Relaxed structures: amorphous Zn39In31Zr30 oxide

A learned potential made each cell by melting and quenching, and DFT then relaxed it at 0 K.

A cell of the glass, with its volume free (In12O58Zn16Zr12), relaxed in r2SCAN+rVV10:
98
Lattice="10.9222 0 0 0 10.9222 0 0 0 10.9222" pbc="T T T"
O 4.29 9.474 0.117
O 5.549 1.314 0.167
Zn 10.293 6.68 0.382
O 1.592 10.078 0.418
Zr 2.842 8.058 0.664
O 4.093 6.315 0.943
O 10.375 4.776 0.965
O 0.952 7.514 0.994
Zr 5.971 10.018 0.958
O 8.427 2.667 1.067
In 6.244 6.451 1.128
Zr 1.811 1.024 1.303
O 0.206 2.117 1.354
O 8.538 6.608 1.446
O 2.425 3.543 1.539
O 9.342 9.728 1.534
Zn 0.276 9.191 1.789
Zr 8.472 4.467 1.922
Zn 5.102 1.812 1.975
Zn 3.738 4.751 2.114
O 6.345 8.343 2.079
O 6.199 0.288 2.587
O 3.388 0.817 2.595
In 0.596 3.938 2.688
O 6.651 5.04 2.671
In 8.428 8.208 2.74
O 3.127 8.487 2.713
O 0.929 10.74 3.072
O 4.836 3.111 3.283
O 9.561 3.868 3.491
O 10.482 8.379 3.607
O 3.863 5.573 3.792
Zr 2.793 10.154 3.9
O 0.908 5.735 4.144
In 9.96 10.378 4.234
O 8.47 0.845 4.292
Zn 3.425 2.169 4.272
O 1.812 3.214 4.258
In 4.337 7.556 4.299
Zr 6.645 10.682 4.446
Zr 5.811 4.548 4.498
O 7.972 9.187 4.481
O 4.748 9.584 4.633
Zn 8.833 2.645 4.781
O 6.035 6.551 4.948
Zr 0.509 7.417 5.161
Zr 2.464 4.857 5.265
O 1.784 9.095 5.309
O 2.856 0.691 5.441
O 7.32 3.741 5.434
O 2.786 6.855 5.839
O 5.891 0.927 5.865
O 4.278 4.008 5.915
O 9.668 7.261 6.068
O 10.42 10.156 6.34
Zn 1.4 10.708 6.528
O 9.364 2.272 6.66
Zn 4.2 0.354 6.805
Zn 6.36 6.791 6.763
O 1.403 4.502 6.999
Zn 8.093 3.682 7.283
O 0.752 7.42 7.508
Zn 6.757 0.709 7.577
O 4.818 7.773 7.595
Zr 2.784 7.982 7.642
O 8.143 10.294 7.627
Zr 9.54 8.47 7.67
Zr 9.681 0.727 7.808
In 5.089 3.629 7.812
O 6.592 5.11 7.766
O 3.786 1.972 7.948
O 7.673 7.681 7.931
O 0.799 1.059 8.035
O 2.539 9.925 7.982
In 1.904 2.769 8.064
O 6.774 2.458 8.39
In 0.121 5.507 8.381
O 5.236 10.668 8.403
O 9.275 4.331 8.787
In 6.186 8.892 8.85
O 10.356 9.832 9.116
In 7.826 5.906 9.316
O 3.924 4.421 9.352
O 9.761 6.941 9.408
Zn 1.297 10.437 9.433
O 0.973 3.896 9.607
O 2.8 7.36 9.58
Zn 4.196 0.808 9.664
O 9.154 1.365 9.738
Zn 4.42 6.209 9.706
O 6.119 7.111 10.063
O 2.561 1.555 10.401
In 7.155 2.5 10.41
O 7.272 9.858 10.424
In 10.206 3.032 10.594
Zn 2.704 3.664 10.602
Zn 9.16 10.36 10.644
O 7.134 4.676 10.91

A cell of the glass, with its volume free (In12O57Zn15Zr12), relaxed in r2SCAN+rVV10:
96
Lattice="10.6567 0 0 0 10.6567 0 0 0 10.6567" pbc="T T T"
Zn 5.434 1.071 0.255
Zn 3.886 8.975 0.291
O 7.51 4.431 0.409
O 6.73 7.749 0.535
In 8.938 7.693 0.497
Zr 8.575 0.503 0.873
O 4.957 5.37 0.87
O 0.099 0.349 0.968
O 9.438 2.429 1.043
Zn 0.988 9.253 1.017
Zr 9.381 4.41 1.1
O 2.665 10.262 1.209
O 4.906 2.553 1.496
O 1.904 2.382 1.557
O 2.137 6.13 1.684
O 6.531 0.08 1.81
O 8.651 9.26 1.855
O 9.319 6.298 2.02
Zn 5.899 4.121 2.186
O 4.366 8.531 2.168
In 4.078 6.459 2.469
In 6.488 8.732 2.615
Zr 0.343 1.944 2.775
O 0.731 8.493 2.846
Zn 3.244 2.975 2.857
O 10.434 4.013 2.896
O 7.645 4.189 2.929
O 9.046 0.868 2.973
Zn 5.422 1.143 2.974
In 0.645 6.411 3.056
In 2.802 9.779 3.322
O 6.059 6.757 3.422
O 4.27 4.548 3.489
Zr 9.748 9.585 3.522
O 3.699 0.982 3.81
O 0.873 0.194 3.9
O 8.44 8.03 4.047
In 8.16 2.504 4.071
Zr 7.977 5.944 4.123
O 1.731 2.97 4.239
O 6.366 1.739 4.534
O 3.179 8.25 4.643
O 10.003 6.101 4.685
O 6.181 9.23 4.843
O 1.795 5.683 4.867
O 10.047 2.235 4.958
Zr 0.181 4.217 5.078
Zn 5.055 7.635 5.212
Zn 3.626 4.93 5.288
Zn 3.017 1.862 5.431
O 8.521 4.25 5.374
O 9.189 10.01 5.425
O 7.178 6.59 5.884
In 6.087 0.332 6.034
In 0.142 0.551 6.019
Zr 7.991 8.405 6.087
In 1.963 7.401 6.17
O 3.952 6.535 6.478
O 3.583 3.489 6.596
O 1.217 9.326 6.77
O 4.228 0.672 6.892
O 1.699 1.586 6.889
Zn 7.771 3.473 6.865
O 0.312 4.415 7.093
O 6.745 1.987 7.309
O 6.932 9.593 7.393
O 9.349 7.814 7.518
Zn 2.639 10.568 7.634
In 4.855 2.494 7.929
O 9.908 0.335 7.983
In 1.928 3.456 8.018
O 0.994 6.891 8.101
Zr 9.888 5.794 8.33
Zn 4.035 6.497 8.382
O 8.824 3.756 8.471
Zr 10.619 9.169 8.56
Zn 9.809 2.092 8.659
O 5.872 7.249 8.679
O 5.694 4.155 9.057
O 2.935 4.852 9.243
Zr 6.662 9.031 9.306
O 1.687 10.199 9.283
O 0.829 2.443 9.482
O 8.344 6.423 9.522
Zn 7.322 3.12 9.614
O 3.693 2.021 9.682
O 3.335 7.558 9.84
O 8.627 9.52 9.917
O 5.137 10.077 9.922
Zr 6.401 5.927 10.13
O 7.292 1.349 10.207
O 10.595 5.191 10.194
In 1.742 6.351 10.257
O 0.242 8.048 10.395
Zn 4.107 3.844 10.533
Zr 1.938 1.166 10.559

A cell of the glass, with its volume free (In14O61Zn16Zr12), relaxed in r2SCAN+rVV10:
103
Lattice="10.8424 0 0 0 10.8424 0 0 0 10.8424" pbc="T T T"
O 0.893 1.246 0.063
In 6.792 6.869 0.108
O 0.772 9.102 0.13
Zr 9.946 7.86 0.163
O 3.382 9.866 0.17
O 5.839 10.792 0.632
O 5.541 5.22 0.689
O 3.576 1.765 0.771
In 9.786 1.758 0.992
O 2.523 4.56 0.978
O 0.572 6.486 0.95
O 0.085 3.553 1.2
O 8.623 6.375 1.25
In 7.657 10.117 1.269
Zr 1.958 2.658 1.496
In 1.763 10.347 1.539
Zn 4.657 9.382 1.722
Zn 5.172 1.383 1.759
O 6.468 2.925 1.762
O 6.376 8.308 1.784
O 9.333 8.935 1.894
Zr 2.618 6.426 1.972
In 10.16 5.156 2.261
O 8.551 0.89 2.518
O 0.581 1.007 2.601
Zn 5.216 4.357 2.603
O 3.643 8.007 2.812
O 3.452 10.664 2.801
In 7.958 7.511 2.996
O 8.778 3.885 3.248
O 1.245 5.772 3.344
O 5.958 0.645 3.377
O 3.966 5.557 3.422
O 0.855 9.068 3.365
O 2.551 2.752 3.503
In 9.92 10.283 3.542
Zr 7.357 2.425 3.689
O 9.529 6.453 4.016
O 5.38 3.085 4.107
Zn 2.683 9.387 4.209
In 4.101 1.304 4.308
O 8.188 9.225 4.337
Zn 2.415 4.528 4.406
O 6.643 6.826 4.497
Zr 4.713 7.277 4.589
In 0.97 1.776 4.699
In 0.569 7.347 4.652
O 0.121 3.665 4.823
Zn 6.627 10.321 4.839
O 2.367 0.201 5.171
O 10.187 0.623 5.276
Zr 9.25 4.7 5.271
O 2.586 7.661 5.329
O 5.07 9.236 5.342
O 7.553 3.729 5.413
O 7.323 1.22 5.47
Zn 8.176 7.93 5.809
Zn 6.1 2.693 6.214
O 10.325 8.473 6.18
O 2.762 4.703 6.292
O 0.202 5.85 6.294
O 4.406 1.666 6.398
Zn 8.898 1.721 6.489
O 4.789 6.81 6.647
O 1.769 2.339 6.787
Zn 0.744 3.988 6.819
Zn 10.479 10.286 6.838
O 8.508 6.162 6.87
Zn 2.77 6.549 6.982
O 9.554 3.453 7.131
In 2.731 0.33 7.171
O 5.489 4.071 7.448
O 7.324 8.551 7.416
In 5.216 8.757 7.54
Zr 3.615 3.349 7.601
In 6.518 5.878 7.637
Zr 10.345 7.097 7.745
O 8.962 0.305 7.784
O 0.874 0.096 8.182
O 3.479 9.591 8.33
O 1.538 6.974 8.488
O 5.982 10.436 8.751
O 3.17 1.646 8.859
Zr 7.938 9.907 8.87
Zn 1.189 1.926 9.022
O 9.939 8.704 8.962
O 0.618 3.795 9.092
In 9.316 4.139 9.076
O 3.138 4.695 9.089
O 5.556 7.114 9.2
O 7.411 5.087 9.444
O 10.15 6.075 9.579
O 5.618 2.219 9.745
Zn 2.459 8.586 9.768
Zn 10.774 10.488 9.797
Zr 4.504 0.448 9.909
Zn 4.335 5.838 10.025
Zr 1.408 5.449 10.068
O 7.961 8.487 10.441
O 8.981 0.089 10.595
O 8.571 2.92 10.568
Zr 6.637 3.524 10.668
O 2.925 6.944 10.828

A cell of the glass, with its volume free (In12O58Zn16Zr12), relaxed in r2SCAN+rVV10:
98
Lattice="10.8706 0 0 0 10.8706 0 0 0 10.8706" pbc="T T T"
O 8.531 10.474 0.028
O 4.295 3.647 0.158
O 1.087 4.251 0.422
O 5.835 8.823 0.378
O 6.856 5.89 0.467
O 3.451 6.741 0.555
Zr 2.572 8.851 0.733
O 8.583 7.945 0.76
In 3.784 1.529 1.05
Zr 10.005 3.705 1.04
In 6.238 3.787 1.056
Zn 5.313 7.008 1.121
O 0.755 8.194 1.204
In 2.906 4.734 1.469
Zr 7.474 9.575 1.565
O 5.688 1.798 1.838
O 3.202 10.439 1.768
O 8.104 3.507 1.855
O 9.797 5.503 1.933
Zn 0.424 6.632 2.164
In 8.021 6.5 2.331
O 2.747 2.773 2.359
O 8.2 0.327 2.637
O 10.471 2.574 2.734
O 4.933 4.576 2.678
O 5.878 10.036 2.829
O 5.915 7.131 2.927
O 1.795 5.547 3.12
O 8.236 8.511 3.273
Zr 6.461 0.999 3.558
Zn 1.303 2.683 3.638
Zn 3.21 10.811 3.623
Zn 4.031 3.148 3.815
Zn 8.569 3.794 3.758
In 9.711 1 3.897
O 10.653 7.124 3.978
O 7.555 5.475 4.086
O 1.623 0.891 4.263
O 4.508 1.366 4.324
O 10.563 10.023 4.3
In 6.276 8.681 4.416
Zr 5.455 5.587 4.458
O 7.841 2.135 4.677
Zr 0.811 5.649 4.928
Zr 9.543 8.416 4.966
O 9.877 4.515 5.056
O 1.362 3.641 5.343
O 3.916 4.403 5.263
O 4.912 7.354 5.35
O 3.132 9.848 5.322
O 6.412 10.622 5.401
O 10.399 1.273 5.946
O 7.732 8.234 5.936
Zr 1.151 10.747 5.89
O 6.355 4.863 6.14
In 4.579 0.511 6.288
O 1.832 6.822 6.255
Zn 10.515 3.176 6.427
In 8.345 5.386 6.351
O 10.056 6.678 6.526
In 3.499 8.132 6.574
Zn 7.358 2.154 6.68
O 10.426 9.35 6.695
In 2.81 3.438 6.836
O 2.663 1.183 7.089
O 5.467 2.151 7.238
Zn 7.184 9.66 7.18
O 8.74 3.411 7.325
Zn 9.631 0.143 7.454
O 1.946 9.261 7.559
Zn 5.541 5.508 7.711
Zr 0.459 7.691 7.741
O 4.983 9.832 7.676
O 7.875 0.513 7.956
O 0.937 3.676 8.056
O 3.932 4.445 8.347
O 4.514 7.09 8.334
O 0.435 0.512 8.382
O 7.377 5.616 8.448
O 7.245 8.345 8.829
Zr 2.312 10.775 8.949
Zn 0.138 2.273 9.037
Zn 8.26 3.862 9.144
O 1.509 6.605 9.102
In 4.919 2.738 9.157
O 9.963 7.931 9.253
Zr 5.346 8.693 9.277
Zn 0.552 5.007 9.541
Zn 3.276 6.002 9.459
Zr 8.263 6.814 9.847
O 3.397 9.217 9.849
O 3.618 1.204 9.867
Zn 8.079 1.165 9.899
O 6.847 2.75 10.002
O 9.512 5.134 10.056
O 9.62 2.409 10.286
O 1.232 10.203 10.607
In 10.236 9.257 10.853

A cell of the glass, with its volume free (In12O57Zn15Zr12), relaxed in r2SCAN+rVV10:
96
Lattice="10.6537 0 0 0 10.6537 0 0 0 10.6537" pbc="T T T"
O 9.202 4.211 0.048
O 0.986 5.565 0.161
O 7.554 9.688 0.153
Zn 8.758 2.329 0.438
O 9.073 7.627 0.499
Zr 5.066 3.984 0.604
O 5.808 7.624 0.606
Zr 6.313 0.605 0.998
O 2.827 7.665 1.086
O 0.514 9.871 1.139
Zn 0.469 1.194 1.207
O 2.113 2.343 1.207
Zn 1.83 4.275 1.366
In 9.857 5.859 1.372
O 3.238 10.562 1.558
Zr 7.469 8.202 1.788
O 5.01 2.116 1.855
O 3.716 4.985 1.962
O 7.785 1.596 2.066
O 6.497 4.576 2.082
In 4.469 7.059 2.191
Zr 1.941 9.063 2.367
O 6.032 9.872 2.398
O 0.429 4.743 2.755
O 8.681 9.436 2.775
O 10.402 1.628 2.898
O 8.609 6.602 2.922
Zr 3.168 1.367 3.01
O 0.581 7.717 3.016
In 6.703 2.908 3.328
O 6.142 7.472 3.407
Zn 7.018 5.738 3.672
O 3.578 8.354 3.689
O 1.871 10.595 3.724
In 8.825 0.607 3.783
Zn 3.488 4.355 3.819
O 2.259 2.851 4.088
Zn 0.972 6.14 4.05
In 0.106 3.152 4.157
In 9.52 8.171 4.232
O 5.121 3.565 4.431
Zr 5.479 9.752 4.388
O 4.351 0.755 4.541
O 8.439 2.673 4.569
O 2.659 5.747 4.894
O 7.176 10.587 5.043
O 9.913 10.015 5.214
Zn 1.146 10.322 5.471
O 7.223 5.306 5.581
O 10.646 6.973 5.608
In 3.451 7.497 5.705
O 0.012 4.409 5.773
O 8.235 7.845 6.007
O 5.112 8.705 6.04
Zn 3.191 1.745 6.148
In 5.359 4.267 6.32
Zr 9.088 5.752 6.417
O 1.318 1.277 6.496
Zn 8.264 2.722 6.494
Zn 1.844 4.774 6.484
Zn 6.431 7.334 6.5
O 2.062 8.852 6.574
In 8.375 9.963 6.791
O 3.373 3.583 6.876
O 4.756 6.153 6.853
O 9.133 1.258 7.315
O 6.429 2.804 7.289
O 4.148 0.698 7.51
In 0.431 7.883 7.565
O 8.85 4.128 7.767
O 1.677 6.026 8.027
Zn 3.124 9.774 7.986
Zr 0.27 1.268 8.246
O 9.61 6.503 8.191
O 9.953 9.613 8.243
O 6.762 10.219 8.152
Zr 5.771 1.316 8.468
O 6.65 7.318 8.453
O 1.059 3.096 8.802
Zn 2.959 3.699 8.792
Zn 5.145 6.068 8.798
O 3.921 8.222 9.02
O 1.807 0.145 9.105
In 10.578 4.83 9.086
Zn 7.698 3.995 9.277
Zr 5.947 8.771 9.519
O 0.833 8.135 9.684
O 4.281 2.576 9.754
O 6.169 4.821 9.873
O 3.652 5.229 9.924
Zr 2.434 6.96 9.894
O 5.05 0.024 10.112
O 6.936 2.104 10.176
O 9.947 1.01 10.26
Zr 9.899 9.332 10.338
In 3.101 0.972 10.44

A cell of the glass, with its volume free (In12O58Zn16Zr12), relaxed in r2SCAN+rVV10:
98
Lattice="10.7812 0 0 0 10.7812 0 0 0 10.7812" pbc="T T T"
O 0.982 3.205 0.1
Zr 4.637 5.055 0.223
O 2.367 0.674 0.28
O 10.566 10.732 0.296
O 9.294 5.075 0.434
O 5.707 9.904 0.582
In 1.668 7.178 0.848
Zn 8.99 0.69 1.21
O 4.811 1.689 1.211
O 6.54 4.551 1.172
O 7.339 7.555 1.213
In 2.683 2.456 1.267
O 8.917 2.614 1.552
O 4.309 6.638 1.568
Zr 9.376 8.49 1.569
Zn 1.595 10.415 1.706
In 10.732 3.987 1.798
O 3.84 4.05 2.011
Zn 8.274 5.699 2.03
O 0.767 8.744 2.033
O 1.268 5.634 2.139
Zn 5.475 3.035 2.479
In 4.938 10.668 2.483
O 8.786 10.076 2.554
Zr 5.901 7.19 2.75
O 1.133 2.546 2.79
O 9.625 7.078 2.944
O 6.667 0.993 2.969
O 2.988 0.099 3.068
In 3.025 5.534 3.267
O 9.283 4.393 3.362
In 8.049 2.591 3.554
O 5.759 8.978 3.551
O 7.299 6.156 3.735
Zn 0.75 7.873 3.822
Zn 7.424 10.239 3.898
O 2.653 7.49 4.033
O 6.251 3.405 4.125
O 4.83 6.193 4.34
Zn 0.251 2.381 4.493
O 9.323 1.454 4.667
Zr 9.192 5.885 4.804
Zn 2.307 10.398 4.833
O 2.495 4.416 4.914
O 0.654 9.472 4.986
Zn 6.083 4.916 5.227
O 0.22 6.624 5.447
O 8.675 7.844 5.478
O 1.523 1.316 5.632
In 3.081 2.651 5.638
Zr 3.881 7.639 5.617
O 10.489 3.922 5.793
O 6.918 10.294 5.849
O 3.805 9.626 5.908
Zn 8.496 0.602 6.141
Zn 7.032 8.39 6.052
O 8.033 5.091 6.327
In 10.349 8.574 6.402
In 1.365 5.208 6.538
O 4.634 1.757 6.551
O 5.659 7.351 6.716
O 5.352 4.456 7.088
O 2.745 6.8 7.061
Zn 0.553 0.879 7.217
In 5.18 10.557 7.217
O 7.975 2.026 7.357
Zr 9.313 3.495 7.403
O 2.576 3.616 7.596
O 9.71 10.347 7.572
In 6.632 5.826 7.918
Zr 4.506 3.046 8.249
O 10.561 7.749 8.264
O 0.109 5.009 8.355
O 10.459 2.162 8.464
O 1.381 10.631 8.615
Zn 8.438 0.592 8.72
O 4.524 9.112 8.837
O 6.727 10.338 8.829
O 8.286 4.519 8.945
O 7.878 7.196 8.86
In 3.428 7.394 8.941
O 4.431 1.039 8.968
Zn 1.723 4.255 9.417
Zr 9.624 6.239 9.385
Zr 0.055 9.343 9.52
Zn 3.094 10.353 9.592
O 6.036 3.13 9.741
O 5.394 6.46 9.658
Zn 0.688 1.447 10.041
Zr 6.742 8.573 10.045
O 3.585 3.589 10.071
O 2.009 8.641 10.132
O 2.66 5.925 10.209
Zr 5.853 0.947 10.371
O 7.864 1.419 10.43
O 8.616 9.237 10.374
Zr 7.847 3.54 10.724
O 10.475 7.482 10.776
